Relaxed structures from a DFT study of the Si vacancy at the C core of the basal 30° Shockley partial in SiC (P63mc)

They can include metastable forms and reference structures, such as a clean host or a free molecule. Learned potentials proposed many of the starting structures, and made any amorphous part.

The defect in the dipole's cell (C448Si447, charge +2), relaxed in r2SCAN:
895
Lattice="19.1785 -20.1684 -0.681 18.2296 20.1684 0.7312 0 0 12.3107" pbc="T T T"
Si 20.821 -2.203 0.135
C 15.381 -0.343 0.068
C 17.271 -17.958 0.19
Si 20.839 -17.335 0.195
C 20.889 -15.445 0.247
C 20.899 -5.355 0.245
Si 19.108 -4.732 0.235
C 19.056 -2.836 0.161
C 24.438 -2.8 0.188
Si 15.492 -2.228 0.201
Si 26.216 -2.151 0.207
C 15.553 -15.433 0.285
Si 19.115 -14.81 0.259
C 19.142 -12.914 0.291
C 24.505 -12.938 0.308
Si 15.586 -12.283 0.328
Si 20.926 -12.292 0.29
C 15.591 -10.397 0.33
C 20.933 -10.4 0.302
Si 17.369 -9.771 0.306
Si 22.714 -9.766 0.32
C 17.36 -7.877 0.29
C 22.707 -7.863 0.316
Si 15.581 -7.257 0.31
Si 20.92 -7.247 0.285
C 15.559 -5.37 0.284
Si 13.781 -4.747 0.333
Si 24.476 -4.702 0.278
C 13.735 -2.846 0.299
C 13.805 -12.899 0.369
C 10.257 -10.38 0.439
C 26.289 -10.412 0.375
Si 12.036 -9.763 0.387
Si 28.071 -9.779 0.438
C 12.031 -7.878 0.373
Si 10.254 -7.266 0.439
Si 26.286 -7.22 0.386
C 26.283 -5.304 0.356
C 28.068 -7.864 0.467
C 10.247 -5.387 0.462
Si 8.479 -4.767 0.541
Si 29.897 -4.707 0.536
C 31.674 -5.356 0.59
C 8.463 -2.892 0.613
C 29.939 -2.803 0.595
Si 10.172 -2.147 0.568
C 3.226 -2.843 0.679
Si 5.005 -2.222 0.675
Si 31.756 -2.197 0.684
C 5.1 -0.328 0.764
C 31.877 -0.299 0.83
Si 8.738 0.102 0.789
Si 3.34 0.31 0.783
Si 35.425 0.32 0.836
Si 30.15 0.352 0.898
C 3.433 2.199 0.873
Si 7.065 2.749 0.934
C 8.893 2.038 0.979
C 30.205 2.245 1.022
Si 33.744 2.848 0.959
C 7.101 4.656 0.986
Si 5.308 5.324 0.958
Si 7.112 7.85 1.03
Si 28.489 2.977 1.145
Si 10.686 5.249 1.084
Si 32.021 5.381 1.071
C 10.689 7.176 1.1
Si 12.495 2.59 1.232
C 12.462 4.552 1.161
C 28.49 4.827 1.167
Si 26.71 5.429 1.245
C 26.709 7.304 1.238
Si 12.465 7.83 1.176
Si 28.488 7.914 1.18
C 12.462 9.735 1.197
Si 14.245 10.377 1.248
Si 24.928 10.409 1.238
C 24.933 12.293 1.239
Si 12.473 12.914 1.239
C 24.998 2.256 1.322
C 17.864 4.72 1.339
C 23.183 4.756 1.321
Si 16.075 5.34 1.298
Si 21.404 5.376 1.336
C 16.052 7.233 1.26
C 21.385 7.266 1.305
Si 17.827 7.872 1.29
Si 23.155 7.902 1.286
C 17.817 9.76 1.285
C 23.152 9.782 1.272
Si 19.596 10.398 1.292
C 14.252 12.281 1.275
C 19.604 12.291 1.305
Si 17.827 12.911 1.309
Si 23.16 12.913 1.284
C 17.854 14.801 1.343
C 23.178 14.796 1.319
Si 16.083 15.434 1.337
Si 21.412 15.432 1.35
C 14.329 2.137 1.372
C 19.704 2.213 1.42
Si 17.915 2.833 1.409
Si 23.219 2.871 1.373
C 16.134 17.331 1.399
Si 17.926 17.962 1.421
C 23.349 -0.298 1.532
Si 19.809 0.318 1.53
Si 25.071 0.362 1.451
C 18.006 19.858 1.498
C 18.06 -0.328 1.564
Si 14.458 0.262 1.586
C 19.933 -17.961 1.719
Si 18.17 -17.329 1.738
C 16.397 -2.852 1.739
C 21.735 -2.824 1.697
Si 18.155 -2.216 1.688
Si 23.504 -2.186 1.692
C 18.216 -15.44 1.792
Si 16.449 -14.803 1.824
Si 21.792 -14.816 1.794
C 21.819 -12.918 1.826
Si 18.253 -12.29 1.835
Si 23.607 -12.299 1.845
C 18.26 -10.402 1.842
Si 20.04 -9.77 1.838
C 20.032 -7.873 1.826
Si 18.25 -7.256 1.822
C 18.229 -5.367 1.786
C 23.585 -5.337 1.819
Si 16.446 -4.746 1.804
Si 21.785 -4.722 1.777
C 27.205 -2.727 1.82
C 16.471 -12.911 1.857
Si 12.924 -12.269 1.92
C 12.927 -10.392 1.916
C 23.611 -10.401 1.864
Si 14.703 -9.769 1.875
Si 25.394 -9.767 1.905
C 14.695 -7.879 1.858
C 25.389 -7.853 1.914
Si 12.916 -7.264 1.901
Si 23.599 -7.235 1.858
C 12.897 -5.376 1.893
Si 27.192 -4.666 1.902
Si 12.844 -2.305 1.876
C 12.785 -0.48 1.923
Si 9.365 -9.765 1.988
C 9.364 -7.887 1.982
Si 7.59 -7.27 2.045
Si 28.967 -7.234 2.024
C 28.977 -5.323 2.043
Si 11.111 -4.762 1.99
C 11.071 -2.852 2.044
C 7.596 -5.395 2.08
Si 5.831 -4.754 2.133
Si 29.046 -2.173 2.132
Si 32.584 -4.729 2.153
C 5.853 -2.865 2.203
C 32.633 -2.828 2.221
Si 7.623 -2.272 2.192
Si 2.351 -2.21 2.228
Si 34.435 -2.205 2.264
C 7.754 -0.385 2.303
C 2.429 -0.314 2.301
Si 0.672 0.317 2.319
Si 5.998 0.284 2.321
C 29.254 -0.291 2.429
C 34.522 -0.308 2.363
Si 32.768 0.33 2.395
Si 27.623 0.551 2.41
C 6.125 2.169 2.445
Si 4.343 2.82 2.429
C 32.847 2.22 2.493
C 4.395 4.71 2.483
Si 8 5.296 2.546
Si 9.78 2.702 2.592
Si 31.101 2.868 2.563
C 9.787 4.62 2.6
C 31.126 4.754 2.615
C 8.007 7.209 2.572
Si 9.792 7.832 2.631
C 27.615 2.365 2.705
Si 13.378 5.265 2.729
Si 29.373 5.425 2.697
C 13.364 7.185 2.715
C 29.375 7.3 2.71
C 9.787 9.741 2.663
Si 11.569 10.38 2.727
C 11.592 2.073 2.818
Si 25.845 2.928 2.831
C 15.184 4.686 2.825
C 25.828 4.795 2.802
Si 24.052 5.403 2.846
C 18.721 7.251 2.836
C 24.044 7.286 2.823
Si 15.146 7.845 2.783
Si 20.494 7.885 2.841
Si 25.817 7.912 2.783
C 15.139 9.742 2.792
C 20.486 9.77 2.83
C 25.816 9.785 2.769
Si 16.922 10.385 2.821
Si 22.263 10.405 2.816
C 11.57 12.29 2.761
C 16.931 12.284 2.841
C 22.27 12.293 2.824
Si 15.153 12.908 2.824
Si 20.496 12.914 2.847
C 22.358 2.23 2.93
Si 15.232 2.801 2.91
Si 20.576 2.848 2.945
C 20.528 4.735 2.885
Si 18.745 5.359 2.872
C 15.179 14.803 2.859
C 20.519 14.801 2.881
Si 18.751 15.434 2.893
C 26.056 -0.25 3.01
C 17.034 2.195 2.953
C 18.798 17.328 2.951
C 15.425 -0.354 3.128
C 20.706 -0.313 3.091
Si 17.163 0.302 3.081
Si 22.45 0.337 3.05
C 19.056 -2.837 3.241
Si 20.82 -2.202 3.215
C 17.271 -17.957 3.267
Si 20.835 -17.332 3.271
C 20.887 -15.442 3.324
Si 19.114 -14.809 3.336
C 20.9 -5.355 3.324
Si 19.109 -4.733 3.313
C 24.45 -2.789 3.265
Si 15.506 -2.241 3.273
Si 26.236 -2.132 3.288
Si 11.761 0.219 3.301
C 15.553 -15.433 3.363
C 13.806 -12.9 3.447
C 19.141 -12.914 3.369
C 24.499 -12.927 3.386
Si 15.586 -12.286 3.405
Si 20.926 -12.291 3.367
C 15.593 -10.402 3.407
C 20.933 -10.4 3.379
Si 17.372 -9.775 3.384
Si 22.715 -9.767 3.397
C 17.367 -7.884 3.367
C 22.708 -7.865 3.393
Si 15.59 -7.27 3.387
Si 20.92 -7.248 3.363
C 15.575 -5.389 3.361
C 26.284 -5.304 3.433
Si 13.797 -4.788 3.417
Si 24.48 -4.696 3.356
C 13.771 -2.915 3.382
C 10.256 -10.382 3.519
C 26.288 -10.409 3.452
Si 12.037 -9.771 3.464
Si 28.071 -9.777 3.513
C 12.035 -7.89 3.452
C 28.068 -7.862 3.543
Si 10.254 -7.286 3.512
Si 26.286 -7.219 3.463
C 10.248 -5.418 3.533
Si 8.475 -4.795 3.623
Si 29.896 -4.708 3.617
C 31.673 -5.355 3.668
C 8.472 -2.924 3.699
C 29.935 -2.803 3.682
Si 10.228 -2.332 3.665
C 3.214 -2.846 3.757
Si 4.986 -2.223 3.754
Si 31.751 -2.192 3.766
C 5.065 -0.328 3.829
C 31.856 -0.294 3.921
Si 3.32 0.312 3.853
Si 8.575 0.253 3.892
Si 35.427 0.32 3.914
C 3.426 2.202 3.948
Si 30.111 0.362 3.992
Si 7.031 2.801 4.017
Si 33.744 2.848 4.036
Si 5.297 5.341 4.036
C 8.81 2.131 4.07
C 30.207 2.244 4.105
C 7.08 4.691 4.064
Si 32.021 5.38 4.148
Si 7.11 7.855 4.106
C 10.207 -0.516 4.195
Si 28.484 2.938 4.23
C 28.486 4.805 4.248
Si 10.694 5.286 4.162
C 10.688 7.199 4.178
Si 12.47 7.834 4.246
Si 12.541 2.778 4.343
C 12.496 4.665 4.273
Si 26.711 5.423 4.323
C 16.048 7.234 4.334
C 26.709 7.3 4.316
Si 28.486 7.914 4.259
C 12.465 9.738 4.271
Si 14.248 10.38 4.324
Si 24.927 10.405 4.317
C 24.931 12.286 4.321
Si 12.473 12.915 4.315
C 24.999 2.264 4.396
Si 23.22 2.871 4.449
C 17.863 4.72 4.415
C 23.182 4.756 4.399
Si 16.073 5.339 4.369
Si 21.403 5.376 4.413
C 21.384 7.265 4.382
Si 17.826 7.871 4.366
Si 23.153 7.901 4.364
C 17.817 9.76 4.363
C 23.15 9.78 4.35
Si 19.596 10.397 4.37
C 14.253 12.283 4.352
C 19.605 12.291 4.384
Si 17.828 12.911 4.386
Si 23.158 12.909 4.363
C 17.854 14.802 4.421
C 23.173 14.791 4.399
Si 16.083 15.434 4.415
Si 21.408 15.43 4.428
Si 25.11 0.378 4.513
C 14.358 2.176 4.455
C 19.706 2.213 4.498
Si 17.917 2.833 4.484
C 16.135 17.331 4.477
Si 17.926 17.961 4.5
C 18.056 -0.325 4.649
C 23.37 -0.289 4.599
Si 14.548 0.286 4.64
Si 19.806 0.319 4.611
C 18.007 19.857 4.578
C 12.863 -0.389 4.741
C 19.933 -17.96 4.798
Si 18.169 -17.329 4.816
C 16.399 -2.85 4.823
C 21.737 -2.82 4.774
Si 18.155 -2.214 4.768
Si 23.508 -2.179 4.767
C 18.215 -15.439 4.871
Si 16.448 -14.803 4.903
Si 21.787 -14.811 4.873
C 16.47 -12.91 4.937
C 21.816 -12.914 4.904
Si 18.253 -12.29 4.914
Si 23.604 -12.295 4.923
C 18.26 -10.402 4.922
C 23.61 -10.398 4.942
Si 20.04 -9.77 4.917
C 14.708 -7.894 4.937
C 20.033 -7.873 4.905
Si 18.25 -7.257 4.9
Si 23.599 -7.234 4.935
C 18.229 -5.367 4.866
C 23.585 -5.336 4.895
Si 16.446 -4.746 4.884
Si 21.786 -4.72 4.855
C 27.199 -2.734 4.9
Si 12.886 -2.281 4.904
Si 12.925 -12.269 4.998
C 12.928 -10.392 4.996
Si 14.709 -9.777 4.954
Si 25.394 -9.764 4.983
C 25.39 -7.851 4.992
Si 12.932 -7.292 4.981
C 12.931 -5.428 4.974
Si 27.19 -4.668 4.98
Si 9.366 -9.764 5.07
C 9.367 -7.884 5.068
Si 7.589 -7.274 5.126
Si 28.967 -7.234 5.101
C 28.975 -5.326 5.122
Si 11.159 -4.841 5.057
C 11.177 -3.011 5.079
C 7.592 -5.402 5.162
Si 5.829 -4.755 5.209
Si 32.585 -4.729 5.23
Si 7.601 -2.251 5.245
Si 29.024 -2.159 5.213
C 5.844 -2.868 5.274
C 32.637 -2.83 5.297
Si 2.353 -2.209 5.311
Si 34.437 -2.204 5.341
C 7.612 -0.357 5.35
C 2.437 -0.314 5.389
C 34.527 -0.308 5.439
Si 0.675 0.317 5.402
Si 5.924 0.304 5.395
C 29.163 -0.264 5.497
Si 32.777 0.332 5.465
C 6.097 2.19 5.521
Si 4.328 2.833 5.507
C 32.85 2.221 5.57
Si 9.792 2.745 5.65
Si 31.104 2.871 5.638
C 4.385 4.721 5.56
Si 7.998 5.312 5.62
C 8.006 7.22 5.65
C 9.794 4.653 5.674
C 31.127 4.755 5.693
Si 9.79 7.846 5.708
C 9.788 9.75 5.741
C 27.593 2.368 5.782
Si 13.397 5.331 5.82
Si 29.374 5.427 5.768
C 13.374 7.226 5.801
C 29.376 7.302 5.786
C 25.817 9.786 5.849
Si 11.571 10.382 5.804
C 11.571 12.292 5.838
C 10.249 -0.509 5.93
C 11.64 2.155 5.87
Si 25.833 2.935 5.908
C 15.19 4.709 5.91
C 25.824 4.8 5.882
Si 18.744 5.36 5.95
Si 24.05 5.406 5.924
C 18.72 7.252 5.914
C 24.043 7.287 5.901
Si 15.154 7.861 5.862
Si 20.493 7.885 5.918
Si 25.817 7.912 5.861
C 15.144 9.753 5.869
C 20.486 9.77 5.908
Si 16.926 10.39 5.899
Si 22.263 10.405 5.895
C 16.933 12.287 5.919
C 22.271 12.293 5.905
Si 15.154 12.909 5.902
Si 20.496 12.915 5.926
C 15.18 14.803 5.937
C 17.041 2.204 6.035
C 22.36 2.231 6.009
Si 15.247 2.824 5.987
Si 20.576 2.848 6.024
C 20.527 4.735 5.963
C 20.52 14.802 5.962
Si 18.751 15.434 5.972
C 18.798 17.329 6.032
C 25.969 -0.282 6.076
Si 11.879 0.277 6.138
Si 22.457 0.337 6.122
Si 27.605 0.554 6.084
C 15.42 -0.333 6.222
C 20.709 -0.312 6.17
Si 17.163 0.311 6.172
C 17.271 -17.957 6.347
Si 20.833 -17.332 6.35
C 19.055 -2.834 6.323
C 24.437 -2.799 6.344
Si 20.821 -2.201 6.294
C 15.553 -15.433 6.442
C 20.886 -15.442 6.402
Si 19.113 -14.808 6.415
C 19.14 -12.913 6.448
Si 20.925 -12.29 6.446
C 17.364 -7.879 6.446
Si 20.92 -7.246 6.441
C 15.569 -5.376 6.442
C 20.899 -5.354 6.402
Si 19.108 -4.731 6.392
Si 24.475 -4.701 6.434
Si 15.508 -2.223 6.355
Si 26.215 -2.151 6.362
C 13.805 -12.899 6.527
C 24.499 -12.926 6.463
Si 15.586 -12.285 6.486
C 15.593 -10.401 6.49
C 20.933 -10.398 6.459
C 26.288 -10.405 6.53
Si 12.037 -9.768 6.546
Si 17.371 -9.772 6.463
Si 22.714 -9.764 6.476
C 12.034 -7.885 6.534
C 22.708 -7.862 6.471
Si 15.586 -7.262 6.465
Si 26.286 -7.219 6.542
C 26.282 -5.304 6.512
Si 13.792 -4.761 6.488
C 13.76 -2.868 6.451
Si 10.257 -2.306 6.538
C 10.257 -10.381 6.599
Si 28.071 -9.774 6.593
C 28.069 -7.86 6.623
Si 10.256 -7.275 6.601
C 10.255 -5.399 6.619
C 31.673 -5.355 6.745
Si 8.484 -4.774 6.685
Si 29.897 -4.707 6.691
C 8.498 -2.895 6.734
C 29.939 -2.803 6.75
C 3.226 -2.843 6.839
Si 5.004 -2.219 6.835
Si 31.756 -2.197 6.839
Si 8.674 0.258 6.778
C 5.084 -0.325 6.937
Si 3.33 0.313 6.95
C 31.878 -0.299 6.985
Si 35.425 0.321 6.994
C 3.423 2.203 7.028
Si 30.15 0.352 7.053
C 8.843 2.129 7.117
Si 7.039 2.796 7.079
Si 33.744 2.848 7.115
C 7.085 4.689 7.136
Si 5.297 5.341 7.111
C 30.205 2.245 7.178
Si 10.693 5.309 7.239
Si 32.021 5.38 7.227
Si 7.108 7.861 7.183
Si 28.489 2.976 7.3
C 12.501 4.707 7.348
C 28.49 4.827 7.323
C 10.688 7.215 7.256
Si 12.471 7.85 7.331
Si 28.487 7.914 7.338
Si 12.544 2.834 7.386
Si 26.709 5.428 7.401
C 16.05 7.243 7.415
C 26.709 7.303 7.394
Si 17.827 7.875 7.446
Si 23.154 7.902 7.442
C 12.466 9.747 7.353
C 17.818 9.762 7.441
C 23.151 9.781 7.429
Si 14.25 10.384 7.403
Si 19.597 10.399 7.448
Si 24.928 10.408 7.398
C 14.254 12.285 7.43
C 24.933 12.29 7.405
Si 12.474 12.915 7.393
Si 23.16 12.913 7.444
C 14.349 2.201 7.53
C 24.997 2.256 7.477
Si 23.219 2.871 7.529
C 17.863 4.724 7.496
C 23.182 4.756 7.478
Si 16.077 5.35 7.451
Si 21.402 5.376 7.492
C 21.384 7.266 7.46
C 19.604 12.292 7.462
Si 17.828 12.913 7.465
C 17.854 14.803 7.5
C 23.179 14.796 7.482
Si 16.083 15.434 7.493
Si 21.413 15.432 7.508
Si 25.071 0.362 7.608
C 19.705 2.215 7.578
Si 17.918 2.837 7.565
C 16.133 17.332 7.556
Si 17.925 17.962 7.579
C 12.742 -0.354 7.738
C 18.052 -0.32 7.734
C 23.349 -0.298 7.689
Si 14.5 0.316 7.714
Si 19.806 0.321 7.693
C 18.006 19.858 7.659
Si 23.504 -2.186 7.849
C 19.935 -17.96 7.877
Si 18.17 -17.329 7.894
C 18.216 -15.44 7.949
Si 21.79 -14.815 7.949
C 18.225 -5.362 7.945
Si 21.784 -4.721 7.934
C 16.39 -2.838 7.906
C 21.734 -2.823 7.854
Si 18.151 -2.21 7.85
Si 16.449 -14.803 7.981
C 16.471 -12.91 8.015
C 21.818 -12.916 7.982
Si 18.253 -12.289 7.993
Si 23.604 -12.294 8.001
C 18.26 -10.4 8
C 23.61 -10.397 8.02
Si 14.702 -9.765 8.032
Si 20.039 -9.768 7.995
C 14.694 -7.873 8.014
C 20.031 -7.871 7.983
Si 18.248 -7.252 7.978
Si 23.599 -7.235 8.015
C 12.898 -5.359 8.049
C 23.584 -5.336 7.975
Si 16.441 -4.736 7.963
C 27.206 -2.727 7.975
Si 12.853 -2.235 7.969
Si 12.925 -12.267 8.077
C 12.927 -10.389 8.075
Si 9.367 -9.758 8.149
Si 25.394 -9.764 8.062
C 9.368 -7.875 8.149
C 25.389 -7.851 8.071
Si 12.915 -7.253 8.058
Si 11.121 -4.729 8.138
Si 27.192 -4.666 8.057
Si 7.594 -7.258 8.205
Si 28.968 -7.233 8.18
C 7.61 -5.375 8.24
C 28.977 -5.323 8.199
C 11.088 -2.79 8.157
Si 5.846 -4.74 8.286
Si 32.583 -4.728 8.309
C 5.895 -2.846 8.349
Si 7.682 -2.236 8.31
Si 29.046 -2.172 8.287
C 32.632 -2.828 8.377
Si 2.355 -2.208 8.387
Si 34.434 -2.204 8.421
C 7.869 -0.349 8.403
C 2.436 -0.313 8.47
C 34.521 -0.308 8.52
Si 0.676 0.318 8.481
Si 6.046 0.295 8.46
C 29.254 -0.292 8.585
Si 32.768 0.331 8.551
Si 27.624 0.551 8.563
C 6.12 2.181 8.589
C 32.847 2.22 8.649
Si 4.339 2.822 8.579
C 4.391 4.714 8.636
Si 9.758 2.763 8.708
Si 31.101 2.868 8.719
C 9.782 4.661 8.744
Si 7.989 5.319 8.695
C 8.004 7.224 8.726
C 31.126 4.754 8.772
Si 9.789 7.847 8.789
C 9.787 9.75 8.821
C 11.617 2.209 8.877
C 27.615 2.366 8.861
Si 13.393 5.33 8.904
Si 29.373 5.425 8.853
C 13.371 7.225 8.888
C 29.376 7.301 8.867
Si 15.153 7.862 8.945
Si 25.819 7.913 8.94
C 15.143 9.753 8.948
C 25.819 9.788 8.927
Si 11.57 10.384 8.885
C 11.571 12.293 8.917
Si 25.845 2.929 8.986
C 15.186 4.715 8.991
C 20.527 4.736 9.042
C 25.828 4.796 8.958
Si 18.744 5.361 9.03
Si 24.053 5.404 9.001
C 18.72 7.253 8.993
C 24.045 7.287 8.979
Si 20.493 7.886 8.997
C 20.487 9.771 8.986
Si 16.925 10.391 8.977
Si 22.263 10.407 8.973
C 16.932 12.287 8.997
C 22.27 12.295 8.982
Si 15.153 12.91 8.981
Si 20.496 12.916 9.004
C 15.179 14.804 9.015
C 20.52 14.803 9.039
Si 18.752 15.435 9.05
Si 11.815 0.382 9.11
C 17.031 2.206 9.115
C 22.357 2.231 9.087
Si 15.24 2.834 9.065
Si 20.575 2.85 9.103
C 18.8 17.33 9.109
C 26.057 -0.25 9.165
Si 17.137 0.313 9.248
Si 22.449 0.338 9.208
C 15.364 -0.319 9.302
C 20.704 -0.312 9.251
C 17.272 -17.958 9.424
Si 20.841 -17.335 9.427
C 19.053 -2.834 9.4
C 24.451 -2.789 9.42
Si 15.485 -2.212 9.435
Si 20.818 -2.201 9.372
Si 26.236 -2.132 9.443
C 15.553 -15.433 9.519
C 20.89 -15.445 9.48
Si 19.116 -14.81 9.493
C 19.142 -12.914 9.525
C 24.497 -12.925 9.541
Si 20.926 -12.291 9.524
C 20.933 -10.399 9.536
Si 17.368 -9.769 9.54
C 17.358 -7.874 9.523
C 22.707 -7.864 9.55
Si 15.579 -7.252 9.543
Si 20.919 -7.247 9.52
C 15.555 -5.363 9.518
C 20.898 -5.354 9.48
Si 19.107 -4.73 9.47
Si 24.481 -4.696 9.511
C 13.723 -2.83 9.532
C 13.806 -12.898 9.604
Si 15.586 -12.282 9.562
C 15.59 -10.396 9.564
C 26.288 -10.409 9.61
Si 12.036 -9.759 9.621
Si 22.714 -9.766 9.554
C 12.032 -7.871 9.608
Si 26.287 -7.219 9.619
C 26.284 -5.304 9.588
Si 13.777 -4.734 9.57
C 10.258 -10.377 9.675
Si 28.071 -9.777 9.672
C 28.069 -7.862 9.701
Si 10.26 -7.251 9.673
C 10.264 -5.358 9.698
C 31.673 -5.355 9.824
Si 8.499 -4.743 9.773
Si 29.896 -4.708 9.773
C 8.528 -2.842 9.842
C 29.935 -2.803 9.837
Si 10.289 -2.195 9.802
C 3.234 -2.839 9.909
Si 5.018 -2.216 9.902
Si 31.751 -2.193 9.922
C 5.133 -0.323 9.987
Si 3.356 0.311 10.011
Si 8.663 0.315 10.034
C 31.856 -0.294 10.077
Si 35.427 0.32 10.071
Si 30.111 0.362 10.147
C 3.437 2.2 10.105
C 10.435 -0.237 10.179
C 8.785 2.174 10.185
Si 7.016 2.816 10.154
Si 33.745 2.848 10.192
C 7.074 4.7 10.214
Si 5.293 5.345 10.19
C 30.207 2.244 10.26
Si 10.681 5.289 10.321
Si 32.022 5.381 10.304
C 10.684 7.199 10.336
Si 7.109 7.855 10.264
Si 12.521 2.8 10.435
Si 28.484 2.938 10.385
C 12.482 4.672 10.432
C 28.486 4.806 10.403
Si 12.468 7.84 10.415
Si 28.488 7.917 10.414
C 12.464 9.741 10.433
Si 16.074 5.346 10.534
Si 26.712 5.424 10.478
C 16.05 7.239 10.496
C 21.385 7.267 10.538
C 26.711 7.301 10.472
Si 17.827 7.874 10.525
Si 23.155 7.903 10.519
C 17.817 9.761 10.519
C 23.152 9.782 10.506
Si 14.247 10.381 10.482
Si 19.596 10.399 10.526
Si 24.928 10.411 10.473
C 14.253 12.283 10.508
C 19.604 12.292 10.539
C 24.933 12.295 10.477
Si 12.473 12.915 10.472
Si 17.828 12.912 10.543
Si 23.161 12.916 10.517
C 14.331 2.21 10.609
C 25 2.265 10.552
Si 17.913 2.836 10.646
Si 23.221 2.872 10.604
C 17.862 4.722 10.575
C 23.183 4.757 10.555
Si 21.404 5.377 10.569
C 17.854 14.802 10.577
C 23.182 14.801 10.551
Si 16.083 15.434 10.571
Si 21.415 15.435 10.582
C 16.135 17.331 10.632
Si 25.111 0.379 10.667
C 19.701 2.214 10.656
Si 17.926 17.962 10.656
C 18.007 19.858 10.735
C 18.039 -0.322 10.806
C 23.372 -0.289 10.754
Si 14.493 0.34 10.842
Si 19.797 0.32 10.768
C 21.739 -2.821 10.928
Si 18.146 -2.212 10.924
Si 23.509 -2.179 10.922
C 12.741 -0.284 10.905
C 19.938 -17.962 10.953
Si 18.172 -17.33 10.971
C 18.217 -15.441 11.026
Si 21.792 -14.816 11.029
C 18.222 -5.363 11.021
C 23.585 -5.337 11.05
Si 16.438 -4.737 11.038
Si 21.787 -4.72 11.01
C 16.383 -2.842 10.976
Si 16.449 -14.803 11.058
C 16.471 -12.909 11.091
C 21.819 -12.918 11.06
Si 18.253 -12.289 11.069
Si 23.606 -12.299 11.081
C 18.259 -10.4 11.076
C 23.611 -10.4 11.099
Si 14.703 -9.764 11.108
Si 20.039 -9.769 11.072
Si 25.394 -9.766 11.14
C 14.694 -7.873 11.092
C 20.029 -7.872 11.06
C 25.39 -7.852 11.148
Si 12.917 -7.255 11.136
Si 18.246 -7.253 11.055
Si 23.599 -7.235 11.091
C 12.899 -5.366 11.128
Si 27.191 -4.668 11.135
C 27.199 -2.735 11.055
Si 12.834 -2.218 11.083
Si 12.925 -12.266 11.153
C 12.926 -10.386 11.15
Si 9.367 -9.755 11.222
C 9.369 -7.87 11.217
Si 11.127 -4.739 11.243
C 11.512 0.41 11.199
Si 7.593 -7.256 11.275
Si 28.967 -7.235 11.258
C 7.604 -5.374 11.307
C 28.975 -5.326 11.278
C 11.104 -2.833 11.314
Si 5.837 -4.745 11.362
Si 32.585 -4.729 11.386
C 5.867 -2.856 11.425
Si 7.633 -2.243 11.4
Si 29.024 -2.16 11.368
C 32.636 -2.83 11.452
Si 2.361 -2.208 11.461
Si 34.436 -2.205 11.496
C 7.758 -0.36 11.522
C 2.45 -0.314 11.536
C 34.526 -0.308 11.593
Si 0.682 0.316 11.553
Si 6.01 0.295 11.561
Si 32.776 0.332 11.62
C 29.163 -0.264 11.652
C 6.123 2.178 11.675
C 32.849 2.221 11.725
Si 4.343 2.822 11.665
C 4.394 4.712 11.716
C 11.494 1.855 11.783
Si 9.738 2.688 11.761
Si 31.104 2.871 11.793
C 9.79 4.607 11.826
C 31.127 4.756 11.848
Si 7.996 5.293 11.776
C 8.008 7.206 11.806
C 27.594 2.368 11.937
Si 29.374 5.428 11.923
C 29.377 7.302 11.941
Si 9.79 7.833 11.87
C 9.787 9.741 11.9
C 25.824 4.8 12.037
Si 13.38 5.289 11.99
C 13.367 7.198 11.967
Si 15.148 7.851 12.023
Si 25.819 7.914 12.016
C 15.14 9.745 12.026
C 25.819 9.79 12.002
Si 11.568 10.38 11.964
Si 22.263 10.407 12.049
C 11.57 12.29 11.995
Si 25.834 2.935 12.063
C 15.183 4.701 12.072
C 20.529 4.735 12.118
Si 18.746 5.36 12.107
Si 24.051 5.407 12.078
C 18.722 7.252 12.07
C 24.044 7.289 12.056
Si 20.494 7.886 12.074
C 20.487 9.771 12.063
Si 16.923 10.387 12.055
C 16.931 12.285 12.074
C 22.27 12.296 12.057
Si 15.153 12.908 12.058
Si 20.496 12.916 12.08
C 15.179 14.802 12.092
C 20.521 14.804 12.114
Si 18.753 15.435 12.126
C 25.97 -0.282 12.232
Si 27.606 0.554 12.237
C 17.024 2.2 12.192
C 22.36 2.23 12.163
Si 15.227 2.82 12.155
Si 20.576 2.848 12.179
C 18.803 17.33 12.184
C 20.71 -0.313 12.32
Si 17.141 0.306 12.331
Si 22.457 0.337 12.275
